Relaxed surfaces of Pt3Ga2Si4 (P4/mbm)

Miller indices refer to the conventional cell with roughly a = 5.8 Å, c = 8.3 Å. A slab's termination, or an adsorbate's site, needn't be the most stable one. Unless it was free, the lattice is the bulk crystal's, which may come from another functional.

A (112) slab (16 Ga, 24 Pt and 32 Si atoms), relaxed in r2SCAN:
72
Lattice="8.3287 0 0 0 11.7514 0 0 0 25.0116" pbc="T T F"
Si 0.015 0.397 7.299
Si 4.15 0.397 7.299
Ga 6.247 8.394 7.251
Si 2.082 3.82 7.754
Si 6.247 3.791 7.768
Ga 0.576 7.254 7.803
Ga 3.589 7.254 7.803
Pt 4.172 9.796 7.854
Pt 8.321 9.796 7.854
Pt 2.082 1.43 8.164
Pt 6.247 1.391 8.179
Pt -0.001 4.78 8.503
Pt 4.165 4.78 8.503
Si 2.082 10.712 8.638
Ga 6.247 6.341 8.748
Si 6.247 10.732 8.662
Si 4.166 2.414 9.076
Si 8.327 2.414 9.076
Ga 2.082 5.279 10.099
Si 0.01 9.256 10.164
Si 4.154 9.256 10.164
Pt 4.171 6.881 10.521
Pt 8.323 6.881 10.521
Si 2.082 0.928 10.578
Si 6.247 0.948 10.624
Ga 4.997 4.373 10.997
Ga 7.496 4.373 10.997
Pt 2.082 10.234 11.14
Pt 6.247 10.263 11.115
Si 6.247 7.784 11.425
Pt 0.008 1.874 11.456
Pt 4.157 1.874 11.456
Si 2.082 7.748 11.454
Ga 2.082 3.513 11.883
Si 0.01 11.251 12.107
Si 4.155 11.251 12.107
Si 4.174 6.294 12.904
Si 8.319 6.294 12.904
Ga 6.247 2.281 13.128
Pt 4.172 3.92 13.555
Pt 8.321 3.92 13.555
Si 2.082 9.762 13.587
Si 6.247 9.797 13.557
Pt 2.082 7.283 13.897
Pt 6.247 7.312 13.871
Ga 0.833 1.422 14.014
Ga 3.331 1.422 14.014
Si 2.082 4.846 14.388
Si 6.247 4.866 14.434
Pt 0.006 10.665 14.49
Pt 4.158 10.665 14.49
Si 4.175 8.29 14.847
Si 8.318 8.29 14.847
Ga 6.247 0.515 14.913
Si 0.002 3.38 15.935
Si 4.163 3.38 15.935
Si 2.082 6.813 16.35
Ga 2.082 11.205 16.264
Si 6.247 6.833 16.374
Pt 0.001 1.014 16.508
Pt 4.164 1.014 16.508
Pt 2.082 4.403 16.832
Pt 6.247 4.364 16.848
Si 2.082 2.004 17.244
Pt 0.007 7.75 17.158
Pt 4.157 7.75 17.158
Ga 4.74 10.291 17.209
Ga 7.753 10.291 17.209
Si 6.247 1.974 17.257
Si 4.179 5.397 17.712
Si 8.314 5.397 17.712
Ga 2.082 9.151 17.76

A (001) slab (8 Ga, 12 Pt and 16 Si atoms), relaxed in r2SCAN with the first 12 atoms held:
36
Lattice="5.8893 0 0 0 5.8893 0 0 0 29.3246" pbc="T T F"
Pt 0 0 12.449
Pt 2.945 2.945 12.449
Ga 2.052 0.893 13.924
Ga 4.997 2.052 13.924
Ga 0.893 3.837 13.924
Ga 3.837 4.997 13.924
Pt 0 0 15.4
Pt 2.945 2.945 15.4
Si 1.476 1.468 16.674
Si 4.421 1.476 16.674
Si 1.468 4.413 16.674
Si 4.413 4.421 16.674
Pt 0 0 7.272
Pt 2.945 2.945 7.272
Si 1.47 1.475 8.366
Si 4.414 1.47 8.366
Si 1.475 4.419 8.366
Si 4.419 4.414 8.366
Pt 2.945 0 9.777
Pt 0 2.945 9.777
Si 1.478 1.467 11.164
Si 4.423 1.478 11.164
Si 1.467 4.411 11.164
Si 4.411 4.423 11.164
Pt 2.945 0 18.081
Pt 0 2.945 18.081
Si 1.471 1.474 19.496
Si 4.416 1.471 19.496
Si 1.474 4.418 19.496
Si 4.418 4.416 19.496
Pt 0 0 20.715
Pt 2.945 2.945 20.715
Ga 1.472 1.473 22.425
Ga 4.416 1.472 22.425
Ga 1.473 4.418 22.425
Ga 4.418 4.416 22.425

A (111) slab (24 Ga, 36 Pt and 48 Si atoms), relaxed in r2SCAN:
108
Lattice="10.1692 0 0 3.3478 15.1967 0 0 0 25.3838" pbc="T T F"
Ga 11.364 14.404 6.664
Ga 11.145 11.878 7.208
Si 8.7 10.787 7.878
Si 1.988 3.175 7.975
Si 10.388 7.013 7.952
Si 7.034 14.549 7.976
Ga 6.223 0.533 8.079
Si 13.201 15.033 8.347
Pt 3.853 1.693 8.441
Si 8.197 3.674 8.438
Ga 2.725 8.073 8.44
Pt 10.618 9.397 8.364
Pt 8.916 13.141 8.378
Pt 2.087 5.559 8.48
Si 6.496 7.491 8.476
Si 4.809 11.285 8.46
Pt 10.14 2.254 8.984
Pt 8.415 6.068 9.017
Pt 6.76 9.878 8.981
Pt 5.024 13.665 9.012
Ga 3.984 4.074 9.54
Si 1.915 0.871 9.556
Pt 6.305 2.758 9.56
Si 10.382 4.645 9.586
Pt 4.577 6.652 9.596
Si 8.742 8.48 9.585
Pt 2.89 10.408 9.576
Si 7.021 12.292 9.574
Pt 11.282 14.169 9.666
Ga 10.655 11.63 9.844
Si 8.178 1.331 10.185
Si 6.42 5.132 10.188
Si 4.781 9.003 10.209
Si 3.026 12.781 10.2
Ga 8.919 14.068 10.843
Ga 4.565 1.151 10.873
Ga 2.16 6.457 10.918
Ga 11.302 8.751 10.881
Si 10.395 2.385 11.439
Si 8.692 6.184 11.474
Si 7.008 9.991 11.454
Si 5.286 13.783 11.476
Ga 2.89 3.585 11.839
Pt 2.125 0.969 11.978
Si 6.451 2.879 11.999
Pt 10.596 4.758 11.995
Si 4.739 6.7 12.023
Pt 8.907 8.545 12.011
Si 3.036 10.493 12.024
Ga 9.589 11.143 12.01
Pt 7.215 12.367 11.975
Si 11.476 14.288 12.065
Pt 8.431 1.504 12.696
Pt 6.727 5.302 12.692
Pt 5.023 9.1 12.687
Pt 3.316 12.9 12.692
Si 5.326 11.513 13.319
Si 0.249 0.111 13.36
Pt 4.548 2.059 13.372
Si 8.715 3.903 13.361
Pt 2.859 5.846 13.389
Si 7.003 7.724 13.384
Pt 11.33 9.635 13.406
Pt 9.587 13.434 13.408
Ga 7.213 14.657 13.374
Ga 10.564 7.018 13.544
Si 6.446 0.613 13.93
Si 4.762 4.42 13.909
Si 3.059 8.219 13.945
Si 11.516 12.018 13.908
Ga 2.152 1.853 14.503
Ga 1.125 4.146 14.465
Ga 8.889 9.452 14.511
Ga 7.883 11.733 14.541
Si 8.673 1.601 15.174
Si 7.034 5.472 15.196
Si 5.276 9.273 15.199
Si 3.607 13.02 15.184
Ga 6.147 14.171 15.54
Pt 5.52 11.631 15.718
Pt 0.395 0.196 15.808
Si 4.712 2.123 15.799
Pt 8.877 3.952 15.788
Si 3.072 5.959 15.798
Ga 9.47 6.53 15.844
Pt 7.149 7.845 15.823
Si 11.54 9.732 15.828
Si 9.781 13.508 15.81
Pt 6.694 0.726 16.402
Pt 5.039 4.535 16.367
Pt 3.314 8.349 16.4
Pt 11.778 12.135 16.372
Ga 0.56 2.531 16.944
Si 6.958 3.113 16.908
Pt 1.198 5.044 16.904
Si 5.258 6.93 16.945
Pt 9.601 8.91 16.943
Si 11.993 14.516 16.924
Pt 2.836 1.207 17.02
Si 3.601 10.768 17.037
Pt 7.886 12.66 17.006
Ga 7.231 10.071 17.305
Si 3.066 3.591 17.431
Si 11.466 7.429 17.409
Si 9.768 11.252 17.408
Si 8.102 15.013 17.505
Ga 5.657 13.923 18.176
Ga 5.438 11.396 18.719

A (113) slab (20 Ga, 30 Pt and 40 Si atoms), relaxed in r2SCAN with the first 36 atoms held:
90
Lattice="8.3287 0 0 4.1644 14.9935 0 0 0 26.4424" pbc="T T F"
Ga 2.082 3.901 11.029
Pt 4.164 0.298 11.648
Pt 8.329 0.298 11.648
Ga 4.984 2.849 11.727
Ga 7.509 2.849 11.727
Si 4.159 7.839 11.715
Si 8.334 7.839 11.715
Si 4.17 12.852 11.738
Si 8.323 12.852 11.738
Pt 4.164 5.4 11.805
Pt 8.329 5.4 11.805
Ga 2.082 1.797 12.425
Si 2.082 6.099 12.87
Si 6.247 6.109 12.863
Pt 6.247 8.611 12.878
Pt 10.411 8.611 12.878
Si 6.247 11.112 12.893
Si 10.411 11.122 12.886
Ga 6.247 0.431 13.331
Si 4.17 4.369 14.018
Si 8.323 4.369 14.018
Si 4.159 9.382 14.041
Si 8.334 9.382 14.041
Pt 4.164 11.822 13.951
Pt 8.329 11.822 13.951
Ga 4.984 14.373 14.029
Ga 7.509 14.373 14.029
Pt 4.164 1.93 14.108
Pt 8.329 1.93 14.108
Ga 10.411 13.321 14.727
Si 2.082 2.639 15.166
Si 6.247 2.629 15.172
Pt 2.082 5.141 15.18
Pt 6.247 5.141 15.18
Si 10.411 7.643 15.195
Si 6.247 7.652 15.189
Si 4.165 14.835 7.282
Si 8.328 14.835 7.282
Pt 4.159 12.465 7.404
Pt 8.335 12.465 7.404
Pt 2.082 0.567 8.334
Pt 6.247 0.574 8.338
Si 6.247 13.032 8.29
Si 10.411 13.048 8.307
Si 2.082 2.996 8.442
Si 6.247 2.993 8.466
Ga 6.247 7.503 8.803
Ga 3.558 6.339 9.2
Ga 8.935 6.339 9.2
Si 4.164 1.369 9.446
Si 8.329 1.369 9.446
Pt 4.157 3.798 9.367
Pt 8.336 3.798 9.367
Si 4.141 11.227 9.416
Si 8.353 11.227 9.416
Pt 4.181 8.836 9.556
Pt 8.312 8.836 9.556
Ga 6.247 5.247 9.972
Si 10.411 9.573 10.511
Si 6.247 9.61 10.56
Pt 6.247 12.06 10.587
Pt 10.411 12.082 10.618
Si 6.247 14.561 10.585
Si 10.411 14.564 10.599
Ga 6.247 11.936 16.024
Pt 4.17 8.378 16.247
Pt 8.323 8.378 16.247
Si 4.167 5.957 16.269
Si 8.326 5.957 16.269
Si 4.169 0.924 16.355
Si 8.324 0.924 16.355
Pt 4.17 13.475 16.405
Pt 8.323 13.475 16.405
Ga 3.501 10.981 16.507
Ga 8.993 10.981 16.507
Ga 6.247 9.587 17.159
Si 6.247 14.3 17.334
Si 10.411 14.295 17.3
Pt 2.082 1.74 17.44
Pt 6.247 1.757 17.443
Si 2.082 4.202 17.478
Si 6.247 4.253 17.567
Ga 10.411 8.906 17.702
Pt 4.11 5.028 18.446
Pt 8.383 5.028 18.446
Si 4.167 2.597 18.541
Si 8.326 2.597 18.541
Ga 4.814 7.494 18.687
Ga 7.679 7.494 18.687
Ga 2.082 6.619 19.198

A (001) slab with CO added as an adsorbate (1 C, 4 Ga, 1 O, 6 Pt and 8 Si atoms), relaxed in RPBE with the first 8 atoms held:
20
Lattice="5.9749 0 0 0 5.9749 0 0 0 21.1278" pbc="T T F"
Pt 0 0 6.031
Pt 2.987 2.987 6.031
Si 1.494 1.494 7.135
Si 4.481 1.494 7.135
Si 1.494 4.481 7.135
Si 4.481 4.481 7.135
Pt 2.987 0 8.557
Pt 0 2.987 8.557
Si 1.492 4.48 9.919
Si 1.525 1.528 9.962
Si 4.478 1.489 10.012
Si 4.517 4.514 9.962
Pt 2.976 3.061 11.214
Pt 0.074 5.963 11.217
Ga 1.992 4.978 12.818
Ga 1.454 1.7 12.937
Ga 4.69 4.436 12.935
Ga 4.502 1.515 13.015
C 1.012 3.985 14.464
O 0.93 3.903 15.623
